Relaxed structures: R-3m TlBiS2(01-12) on Fd-3m Si(110)

4 cells of TlBiS2(01-12) on 6 of Si(110), with [01-1-1] along [1-10]; the film is strained by −0.5% and −0.7% in the plane and +0.8% along its normal. The learned potential PET-MAD placed the film on the substrate, for up to three pairs of terminations. DFT then relaxed up to 6 Å on each side of the interface, with the rest of the substrate held and the rest of the film rigid, and the same atoms of each slab alone.

The interface (28 Bi, 12 H, 56 S, 144 Si and 28 Tl atoms), relaxed in r2SCAN+rVV10:
268
Lattice="7.6806 0 0 0 16.293 0 0 0 60.48" pbc="T T F"
H 0.008 2.223 6.603
H 3.848 2.223 6.603
H 1.932 4.58 6.603
H 5.772 4.58 6.603
H 0.008 7.654 6.603
H 3.848 7.654 6.603
H 1.932 10.011 6.603
H 5.772 10.011 6.603
H 0.008 13.085 6.603
H 3.848 13.085 6.603
H 1.932 15.443 6.603
H 5.772 15.443 6.603
Si 1.927 0.02 7.818
Si 5.768 0.02 7.818
Si 0.008 1.355 7.819
Si 3.849 1.355 7.819
Si 1.927 5.451 7.818
Si 5.768 5.451 7.818
Si 0.008 6.786 7.819
Si 3.849 6.786 7.819
Si 1.927 10.882 7.818
Si 5.768 10.882 7.818
Si 0.008 12.217 7.819
Si 3.849 12.217 7.819
Si 0.006 2.723 9.719
Si 3.846 2.723 9.719
Si 1.927 4.077 9.717
Si 5.767 4.077 9.717
Si 0.006 8.154 9.719
Si 3.846 8.154 9.719
Si 1.927 9.508 9.717
Si 5.767 9.508 9.717
Si 0.006 13.585 9.719
Si 3.846 13.585 9.719
Si 1.927 14.939 9.717
Si 5.767 14.939 9.717
Si 1.922 0.004 11.633
Si 5.763 0.004 11.633
Si 0.004 1.359 11.631
Si 3.844 1.359 11.631
Si 1.922 5.435 11.633
Si 5.763 5.435 11.633
Si 0.004 6.79 11.631
Si 3.844 6.79 11.631
Si 1.922 10.866 11.633
Si 5.763 10.866 11.633
Si 0.004 12.221 11.631
Si 3.844 12.221 11.631
Si 0 2.716 13.546
Si 3.84 2.716 13.546
Si 1.92 4.073 13.546
Si 5.76 4.073 13.546
Si 0 8.146 13.546
Si 3.84 8.146 13.546
Si 1.92 9.504 13.546
Si 5.76 9.504 13.546
Si 0 13.578 13.546
Si 3.84 13.578 13.546
Si 1.92 14.935 13.546
Si 5.76 14.935 13.546
Si 1.92 0 15.466
Si 5.76 0 15.466
Si 0 1.358 15.466
Si 3.84 1.358 15.466
Si 1.92 5.431 15.466
Si 5.76 5.431 15.466
Si 0 6.789 15.466
Si 3.84 6.789 15.466
Si 1.92 10.862 15.466
Si 5.76 10.862 15.466
Si 0 12.22 15.466
Si 3.84 12.22 15.466
Si 0 2.716 17.386
Si 3.84 2.716 17.386
Si 1.92 4.073 17.386
Si 5.76 4.073 17.386
Si 0 8.146 17.386
Si 3.84 8.146 17.386
Si 1.92 9.504 17.386
Si 5.76 9.504 17.386
Si 0 13.578 17.386
Si 3.84 13.578 17.386
Si 1.92 14.935 17.386
Si 5.76 14.935 17.386
Si 1.92 0 19.306
Si 5.76 0 19.306
Si 0 1.358 19.306
Si 3.84 1.358 19.306
Si 1.92 5.431 19.306
Si 5.76 5.431 19.306
Si 0 6.789 19.306
Si 3.84 6.789 19.306
Si 1.92 10.862 19.306
Si 5.76 10.862 19.306
Si 0 12.22 19.306
Si 3.84 12.22 19.306
Si 0 2.716 21.226
Si 3.84 2.716 21.226
Si 1.92 4.073 21.226
Si 5.76 4.073 21.226
Si 0 8.146 21.226
Si 3.84 8.146 21.226
Si 1.92 9.504 21.226
Si 5.76 9.504 21.226
Si 0 13.578 21.226
Si 3.84 13.578 21.226
Si 1.92 14.935 21.226
Si 5.76 14.935 21.226
Si 1.92 0 23.147
Si 5.76 0 23.147
Si 0 1.358 23.147
Si 3.84 1.358 23.147
Si 1.92 5.431 23.147
Si 5.76 5.431 23.147
Si 0 6.789 23.147
Si 3.84 6.789 23.147
Si 1.92 10.862 23.147
Si 5.76 10.862 23.147
Si 0 12.22 23.147
Si 3.84 12.22 23.147
Si 3.82 2.727 25.021
Si 1.905 4.044 24.996
Si 7.658 2.716 25.093
Si 5.733 4.079 25.075
Si 3.832 8.193 25.062
Si 7.658 8.154 25.078
Si 1.894 9.536 25.117
Si 5.757 9.541 25.116
Si 3.834 13.531 25.11
Si 7.653 13.549 25.081
Si 1.902 14.894 25.054
Si 5.744 14.921 25.057
Si 1.922 5.436 26.842
Si 5.72 0.065 26.913
Si 3.773 1.336 26.882
Si 7.661 6.708 26.937
Si 7.672 1.368 27.033
Si 5.684 5.427 27.009
Si 3.795 6.852 26.99
Si 7.645 12.232 27.05
Si 1.872 16.252 26.96
Si 5.732 10.825 27.126
Si 1.893 10.877 27.088
Si 3.828 12.233 27.103
Si 1.898 4.045 28.682
Si 3.737 2.647 28.801
Si 7.591 13.815 28.814
Si 5.612 15.073 28.827
Si 5.676 3.973 28.879
Si 0.071 7.864 28.946
Si 5.84 9.214 28.939
Si 1.989 14.932 28.897
Si 0.001 2.745 28.985
Si 3.705 8.154 28.996
Si 1.761 9.508 29.029
Si 3.85 13.519 29.073
Tl 2.762 5.92 30.294
Tl 2.781 0.731 30.418
S 5.633 0.043 30.591
S 7.055 12.792 30.638
S 5.357 4.86 30.823
S 6.075 9.848 31.004
Bi 0.855 10.661 31.54
Bi 7.075 6.923 31.679
Bi 7.285 2.674 31.782
Tl 3.994 12.65 31.924
Bi 7.561 14.891 32.243
Tl 3.748 8.837 32.441
S 1.002 4.891 32.468
S 1.51 1.089 32.813
S 0.913 8.504 33.366
S 1.159 13.056 33.787
S 5.441 14.838 33.771
S 5.113 6.8 34.007
S 5.37 10.835 34.047
S 5.181 2.684 34.093
Tl 2.444 3.035 34.887
Tl 2.354 6.471 35.152
Tl 2.615 15.075 35.292
Bi 6.455 8.835 35.431
Tl 2.699 10.847 35.441
Bi 6.31 4.763 35.474
Bi 6.576 12.833 35.455
Bi 6.379 0.766 35.56
S 7.675 2.703 37.067
S 7.675 6.776 37.067
S 7.675 10.85 37.067
S 7.675 14.923 37.067
S 4.349 0.648 37.234
S 4.349 4.721 37.234
S 4.349 8.795 37.234
S 4.349 12.868 37.234
Tl 1.631 0.661 38.857
Bi 5.47 2.698 38.856
Tl 1.631 4.734 38.857
Bi 5.47 6.771 38.856
Tl 1.631 8.807 38.857
Bi 5.47 10.845 38.856
Tl 1.631 12.88 38.857
Bi 5.47 14.918 38.856
S 6.592 0.666 40.474
S 6.592 4.74 40.474
S 6.592 8.813 40.474
S 6.592 12.886 40.474
S 3.266 2.685 40.641
S 3.266 6.758 40.641
S 3.266 10.831 40.641
S 3.266 14.905 40.641
Bi 4.388 0.661 42.263
Tl 0.548 2.697 42.264
Bi 4.388 4.735 42.263
Tl 0.548 6.771 42.264
Bi 4.388 8.808 42.263
Tl 0.548 10.844 42.264
Bi 4.388 12.881 42.263
Tl 0.548 14.917 42.264
S 5.509 2.703 43.881
S 5.509 6.776 43.881
S 5.509 10.85 43.881
S 5.509 14.923 43.881
S 2.183 0.648 44.048
S 2.183 4.721 44.048
S 2.183 8.795 44.048
S 2.183 12.868 44.048
Tl 7.146 0.661 45.671
Bi 3.305 2.698 45.67
Tl 7.146 4.734 45.671
Bi 3.305 6.771 45.67
Tl 7.146 8.807 45.671
Bi 3.305 10.845 45.67
Tl 7.146 12.88 45.671
Bi 3.305 14.918 45.67
S 4.427 0.666 47.288
S 4.427 4.74 47.288
S 4.427 8.813 47.288
S 4.427 12.886 47.288
S 1.101 2.685 47.455
S 1.101 6.758 47.455
S 1.101 10.831 47.455
S 1.101 14.905 47.455
Bi 2.099 0.653 49.082
Tl 6.023 2.694 49.122
Bi 2.099 4.726 49.082
Tl 6.023 6.767 49.122
Bi 2.099 8.8 49.082
Tl 6.023 10.841 49.122
Bi 2.099 12.873 49.082
Tl 6.023 14.914 49.122
S 7.666 0.653 50.693
S 7.666 4.726 50.693
S 7.666 8.8 50.693
S 7.666 12.873 50.693
S 3.236 2.683 50.884
S 3.236 6.756 50.884
S 3.236 10.829 50.884
S 3.236 14.903 50.884
Bi 1.162 2.686 52.507
Bi 1.162 6.759 52.507
Bi 1.162 10.832 52.507
Bi 1.162 14.906 52.507
Tl 4.715 0.654 52.753
Tl 4.715 4.727 52.753
Tl 4.715 8.801 52.753
Tl 4.715 12.874 52.753
S 2.135 0.65 53.963
S 2.135 4.724 53.963
S 2.135 8.797 53.963
S 2.135 12.87 53.963

The strained slab of R-3m TlBiS2(01-12) alone (28 Bi, 56 S and 28 Tl atoms), relaxed in r2SCAN+rVV10:
112
Lattice="7.6806 0 0 0 16.293 0 0 0 38.4" pbc="T T F"
S 6.337 0.608 7.52
S 6.336 4.682 7.519
S 6.336 8.755 7.517
S 6.335 12.828 7.52
Tl 3.816 0.613 8.763
Tl 3.816 4.687 8.764
Tl 3.814 8.758 8.758
Tl 3.813 12.833 8.761
Bi 7.347 2.65 8.949
Bi 7.347 6.723 8.948
Bi 7.348 10.795 8.948
Bi 7.347 14.869 8.95
S 5.27 2.648 10.583
S 5.271 6.72 10.582
S 5.27 10.793 10.581
S 5.27 14.866 10.582
S 0.841 0.604 10.769
S 0.841 4.678 10.769
S 0.842 8.75 10.769
S 0.842 12.823 10.769
Tl 2.507 2.639 12.326
Tl 2.508 6.713 12.326
Tl 2.508 10.785 12.326
Tl 2.507 14.859 12.325
Bi 6.41 0.609 12.389
Bi 6.41 4.682 12.389
Bi 6.41 8.755 12.389
Bi 6.41 12.828 12.389
S 7.412 2.648 14.01
S 7.412 6.721 14.01
S 7.412 10.794 14.01
S 7.412 14.867 14.01
S 4.086 0.593 14.177
S 4.086 4.666 14.177
S 4.086 8.739 14.177
S 4.086 12.812 14.177
Tl 1.368 0.605 15.8
Bi 5.208 2.643 15.799
Tl 1.368 4.678 15.8
Bi 5.208 6.716 15.799
Tl 1.368 8.752 15.8
Bi 5.208 10.789 15.799
Tl 1.368 12.825 15.8
Bi 5.208 14.862 15.799
S 6.33 0.611 17.417
S 6.33 4.684 17.417
S 6.33 8.758 17.417
S 6.33 12.831 17.417
S 3.003 2.629 17.584
S 3.003 6.703 17.584
S 3.003 10.776 17.584
S 3.003 14.849 17.584
Bi 4.125 0.606 19.206
Tl 0.285 2.642 19.207
Bi 4.125 4.679 19.206
Tl 0.285 6.715 19.207
Bi 4.125 8.752 19.206
Tl 0.285 10.788 19.207
Bi 4.125 12.826 19.206
Tl 0.285 14.862 19.207
S 5.247 2.648 20.824
S 5.247 6.721 20.824
S 5.247 10.794 20.824
S 5.247 14.867 20.824
S 1.921 0.593 20.991
S 1.921 4.666 20.991
S 1.921 8.739 20.991
S 1.921 12.812 20.991
Tl 6.884 0.605 22.614
Bi 3.043 2.643 22.613
Tl 6.884 4.678 22.614
Bi 3.043 6.716 22.613
Tl 6.884 8.752 22.614
Bi 3.043 10.789 22.613
Tl 6.884 12.825 22.614
Bi 3.043 14.862 22.613
S 4.164 0.611 24.231
S 4.164 4.684 24.231
S 4.164 8.758 24.231
S 4.164 12.831 24.231
S 0.838 2.629 24.398
S 0.838 6.703 24.398
S 0.838 10.776 24.398
S 0.838 14.849 24.398
Bi 1.836 0.598 26.025
Bi 1.836 4.671 26.025
Bi 1.836 8.744 26.025
Bi 1.836 12.818 26.025
Tl 5.761 2.639 26.065
Tl 5.761 6.712 26.065
Tl 5.761 10.785 26.065
Tl 5.761 14.858 26.065
S 7.404 0.598 27.636
S 7.404 4.671 27.636
S 7.404 8.744 27.636
S 7.404 12.817 27.636
S 2.974 2.627 27.827
S 2.974 6.701 27.827
S 2.974 10.774 27.827
S 2.974 14.847 27.827
Bi 0.9 2.63 29.45
Bi 0.9 6.704 29.45
Bi 0.9 10.777 29.45
Bi 0.9 14.85 29.45
Tl 4.452 0.599 29.695
Tl 4.452 4.672 29.695
Tl 4.452 8.745 29.695
Tl 4.452 12.818 29.695
S 1.873 0.595 30.906
S 1.873 4.668 30.906
S 1.873 8.741 30.906
S 1.873 12.815 30.906
